Relaxed point defects in Ni7B3 (P63mc)

Each is one defect in a periodic cell, named by the atoms that it adds and removes. Nearby atoms may have rearranged, and its site needn't be the most stable one. Unless it was free, the lattice is the bulk crystal's, which may come from another functional.

One interstitial C atom (B18CNi42), relaxed in r2SCAN with the lattice free:
61
Lattice="7.1033 -0.018 4.1131 -3.5463 -6.1882 -8.2111 -3.5577 6.241 -8.2394" pbc="T T T"
B -4.974 -0.878 -13.342
Ni -3.743 0.637 -12.364
Ni -1.196 -0.916 -11.465
B -2.155 0.847 -11.232
Ni -3.635 2.187 -10.365
Ni -2.386 -2.971 -10.308
Ni -3.33 -0.626 -10.32
C -1.685 2.006 -10.236
Ni 0.202 -1.53 -9.394
Ni 1.231 0.943 -9.373
Ni -3.394 4.763 -9.414
B -0.309 2.352 -9.301
B -3.84 -3.859 -9.214
B -1.834 -1.471 -9.172
Ni -1.321 0.44 -9.22
Ni -1.124 -3.232 -8.255
Ni -3.542 -2.042 -8.302
Ni -2.193 2.613 -8.346
Ni -1.177 -0.951 -7.262
Ni 1.388 -0.584 -7.337
Ni -0.18 1.564 -7.336
Ni -2.181 5.656 -7.328
B -2.118 0.902 -7.177
B 1.823 1.426 -7.228
B -1.674 -4.78 -7.139
B 0.313 -2.324 -7.139
Ni -1.358 3.606 -6.254
Ni 0.023 -4.129 -6.225
Ni -2.373 -2.96 -6.213
Ni 2.189 -2.613 -6.193
Ni 1.168 3.279 -6.232
Ni 0.186 5.638 -6.225
Ni 2.18 -5.604 -5.275
Ni -1.355 0.624 -5.294
Ni 1.203 0.943 -5.324
Ni 0.204 -1.486 -5.247
B -1.848 -1.376 -5.136
B 2.145 -0.876 -5.109
B -0.271 2.352 -5.137
B 1.685 4.838 -5.124
Ni -1.161 -3.209 -4.168
Ni 3.334 0.617 -4.169
Ni 2.372 2.988 -4.162
Ni -0.011 4.16 -4.207
Ni 1.377 -3.576 -4.115
Ni -1.226 -0.865 -3.253
Ni 1.345 -0.502 -3.251
Ni 3.408 -4.723 -3.225
Ni -0.17 1.537 -3.246
B 0.259 -2.221 -3.121
B 3.859 3.89 -3.109
B 1.871 1.442 -3.034
Ni 2.208 -2.418 -2.156
Ni 3.59 2.095 -2.162
Ni 3.755 -0.549 -2.099
Ni 1.201 0.923 -1.159
B 2.147 -0.845 -0.934
Ni 3.564 -2.061 -0.095
Ni 4.93 2.629 -0.057
Ni 3.372 0.618 -0.039
B 4.989 0.938 1.068

One interstitial Li atom (B36LiNi84), relaxed in r2SCAN with the lattice free:
121
Lattice="0 0 -8.6638 0 -12.0138 0 -10.4043 6.0069 0" pbc="T T T"
Ni -2.282 -9.133 -8.616
Ni -6.766 -5.474 -8.616
Ni -1.355 -3.42 -8.616
Ni -8.122 -3.126 -8.616
Ni -3.637 0.533 -8.616
Ni -9.048 2.587 -8.616
Ni 0 -10.5 -7.824
Ni -2.214 -6.758 -7.804
Ni -4.743 -6.72 -7.804
Ni -3.446 -4.549 -7.804
Ni -8.19 -0.751 -7.804
Ni -1.312 -0.76 -7.824
Ni -5.66 -0.713 -7.804
Ni -6.957 1.458 -7.804
Ni -9.091 5.247 -7.824
B -8.4 -4.852 -7.573
B 0 -2.316 -7.573
B -2.004 1.155 -7.573
B -3.563 -8.265 -7.412
B -1.466 -4.964 -7.412
B -5.373 -4.798 -7.412
B -6.84 -2.258 -7.412
B -8.937 1.043 -7.412
B -5.03 1.209 -7.412
Ni -1.295 -8.729 -6.49
Ni -6.91 -6.53 -6.49
Ni 0 -6.54 -6.492
Ni -6.942 -4.01 -6.49
Ni 0 -4 -6.49
Ni -2.198 -2.767 -6.49
Ni -9.109 -2.722 -6.49
Ni -4.742 -2.74 -6.492
Ni -3.493 -0.524 -6.49
Ni -3.462 1.997 -6.49
Ni -8.205 3.24 -6.49
Ni -5.662 3.267 -6.492
Ni -9.099 -5.255 -5.737
Ni 0 -1.509 -5.737
Ni -1.305 0.752 -5.737
Ni -3.473 -7.489 -5.606
Ni -4.747 -5.264 -5.606
Ni -2.184 -5.273 -5.606
Ni -6.931 -1.482 -5.606
Ni -8.22 0.734 -5.606
Ni -5.657 0.743 -5.606
B 0 -9.756 -5.432
B -1.957 -1.132 -5.432
B -8.447 4.875 -5.432
B -1.497 -7.15 -5.301
B -5.441 -7.145 -5.301
B -3.465 -3.732 -5.301
B -8.906 -1.143 -5.301
B -4.962 -1.138 -5.301
B -6.939 2.275 -5.301
Ni 0 -8.043 -4.356
Ni -3.44 -1.988 -4.356
Ni -6.963 4.019 -4.356
Ni -2.204 -9.292 -4.325
Ni -6.943 -5.462 -4.325
Ni 0 -5.523 -4.314
Ni -8.2 -3.285 -4.325
Ni -1.256 -3.272 -4.325
Ni -5.622 -3.248 -4.314
Ni -3.46 0.545 -4.325
Ni -9.147 2.735 -4.325
Ni -4.781 2.759 -4.314
Ni 0 -10.471 -3.614
Ni -1.338 -0.774 -3.614
Ni -9.066 5.233 -3.614
Ni -2.169 -6.778 -3.477
Ni -4.784 -6.749 -3.477
Ni -3.451 -4.499 -3.477
Ni -8.235 -0.771 -3.477
Ni -5.62 -0.742 -3.477
Ni -6.953 1.508 -3.477
B -3.481 -8.265 -3.182
B -5.415 -4.869 -3.182
B -1.507 -4.892 -3.182
B -6.923 -2.258 -3.182
B -8.896 1.115 -3.182
B -4.989 1.137 -3.182
B -8.455 -4.884 -3.101
B 0 -2.252 -3.101
B -1.948 1.123 -3.101
Ni -1.289 -8.804 -2.155
Ni -6.977 -6.498 -2.155
Ni 0 -4.074 -2.19
Ni -6.877 -3.972 -2.19
Ni -9.114 -2.797 -2.155
Ni -2.136 -2.725 -2.155
Ni -3.426 -0.491 -2.155
Ni -3.527 2.034 -2.19
Ni -8.267 3.282 -2.155
Ni 0 -6.606 -2.148
Ni -4.685 -2.707 -2.148
Li 0 -0.002 -2.051
Ni -5.719 3.3 -2.148
Ni -3.506 -7.48 -1.359
Ni -2.174 -5.307 -1.359
Ni -4.723 -5.24 -1.359
Ni -6.897 -1.473 -1.359
Ni -8.229 0.7 -1.359
Ni -5.681 0.767 -1.359
Ni -8.812 -5.09 -1.078
Ni 0 -1.84 -1.078
Ni -1.591 0.917 -1.078
B 0 -9.823 -1.04
B -1.526 -7.192 -0.962
B -5.463 -7.099 -0.962
B -3.414 -3.736 -0.962
B -8.878 -1.185 -0.962
B -4.94 -1.092 -0.962
B -1.898 -1.098 -1.04
B -6.989 2.271 -0.962
B -8.505 4.909 -1.04
Ni 0 -8.069 -0.025
Ni 0 -5.547 -0.001
Ni -5.602 -3.236 -0.001
Ni -3.418 -1.975 -0.025
Ni -4.802 2.771 -0.001
Ni -6.986 4.032 -0.025

One interstitial Be atom (B36BeNi84), relaxed in r2SCAN with the lattice free:
121
Lattice="0.0075 -0.0043 -8.6701 -0.0203 -12.0162 -0.0058 -10.3758 5.9905 0.0116" pbc="T T T"
Ni -2.22 -9.288 -8.669
Ni -6.951 -7.977 -8.665
Ni -0.061 -8.024 -8.67
Ni -6.935 -5.475 -8.664
Ni -0.068 -5.483 -8.666
Ni -8.217 -3.271 -8.654
Ni -1.297 -3.262 -8.656
Ni -4.748 2.736 -8.654
Ni -9.134 2.776 -8.654
Ni -2.219 -6.739 -7.859
Ni -0.036 -10.533 -7.843
Ni -4.766 -6.743 -7.838
Ni -3.481 -4.519 -7.843
Ni -5.651 -0.748 -7.81
Ni -1.3 -0.741 -7.843
Ni -9.122 5.267 -7.847
Ni -8.248 -0.785 -7.718
Ni -6.917 1.52 -7.718
B -3.48 -8.274 -7.491
B -8.444 -4.891 -7.485
B -5.437 -4.876 -7.49
B -1.533 -4.862 -7.47
B -6.916 -2.298 -7.493
B -0.029 -2.257 -7.47
B -8.905 1.131 -7.522
B -4.941 1.123 -7.493
B -1.969 1.131 -7.49
Ni -3.476 -10.01 -6.517
Ni -5.63 -8.711 -6.495
Ni -1.31 -8.737 -6.508
Ni -6.957 -6.538 -6.502
Ni -0.088 -6.529 -6.524
Ni -6.938 -4.026 -6.511
Ni -0.014 -4.002 -6.514
Ni -9.14 -2.81 -6.489
Ni -4.747 -2.757 -6.507
Ni -2.2 -2.74 -6.488
Ni -3.459 -0.526 -6.507
Ni -8.238 3.316 -6.513
Ni -3.472 -7.475 -5.675
Ni -9.131 -5.296 -5.67
Ni -4.763 -5.268 -5.671
Ni -2.22 -5.262 -5.668
Ni -6.925 -1.538 -5.666
Ni -0.026 -1.461 -5.668
Ni -1.292 0.743 -5.671
Ni -5.603 0.751 -5.666
Ni -8.267 0.763 -5.647
B -8.909 -1.131 -5.484
B -6.948 2.266 -5.484
B -4.975 -1.138 -5.389
B -0.045 -9.756 -5.317
B -8.447 -7.149 -5.286
B -5.442 -7.124 -5.311
B -1.526 -7.142 -5.292
B -3.48 -3.736 -5.305
B -1.978 -1.133 -5.305
Ni -0.084 -5.5 -4.366
Ni -10.371 -2.021 -4.367
Ni -3.494 -1.993 -4.355
Ni -9.128 2.797 -4.354
Ni -6.908 3.977 -4.367
Ni -2.178 -9.264 -4.334
Ni -4.691 -9.242 -4.335
Ni -6.935 -5.523 -4.328
Ni -8.21 -3.358 -4.33
Ni -5.644 -3.305 -4.341
Ni -1.29 -3.265 -4.32
Ni -3.432 0.525 -4.341
Ni -8.276 -0.943 -3.611
Ni -6.795 1.623 -3.611
Ni -0.017 -10.529 -3.493
Ni -4.759 -6.762 -3.487
Ni -2.188 -6.741 -3.474
Ni -3.478 -4.519 -3.484
Ni -5.642 -0.753 -3.524
Ni -1.299 -0.744 -3.484
Ni -9.105 5.24 -3.463
B -1.97 -10.875 -3.166
B -5.436 -4.897 -3.16
B -6.913 -2.345 -3.179
B -4.899 1.144 -3.179
B -3.447 -8.272 -3.132
B -8.429 -4.92 -3.127
B -1.497 -4.867 -3.143
B -0.007 -2.286 -3.143
Be -8.821 1.082 -3.116
B -7.125 0.103 -2.472
Ni -3.47 -10.011 -2.172
Ni -5.661 -8.743 -2.157
Ni -1.298 -8.729 -2.161
Ni -6.958 -6.552 -2.155
Ni -6.935 -4.03 -2.166
Ni -9.128 -2.767 -2.151
Ni -4.772 -2.722 -2.17
Ni -2.225 -2.726 -2.158
Ni -3.502 -0.522 -2.17
Ni -0.056 -3.978 -2.132
Ni -10.351 -0.54 -2.15
Ni -8.181 3.218 -2.15
Ni -3.487 -7.492 -1.317
Ni -9.125 -5.276 -1.312
Ni -4.771 -5.264 -1.334
Ni -2.209 -5.246 -1.336
Ni -6.957 -1.499 -1.324
Ni -0.034 -1.479 -1.336
Ni -1.3 0.748 -1.334
Ni -5.653 0.759 -1.324
B -0.037 -9.746 -0.992
B -5.447 -7.136 -0.986
B -1.52 -7.11 -1.008
B -3.502 -3.729 -0.993
B -1.994 -1.118 -0.993
Ni -8.241 0.748 -1.037
B -8.452 4.846 -0.996
B -8.928 -1.199 -0.897
B -4.96 -1.146 -0.948
B -6.899 2.316 -0.897
Ni -5.66 -3.27 -0.003
Ni -3.472 -2.006 0
Ni -3.471 0.521 -0.003
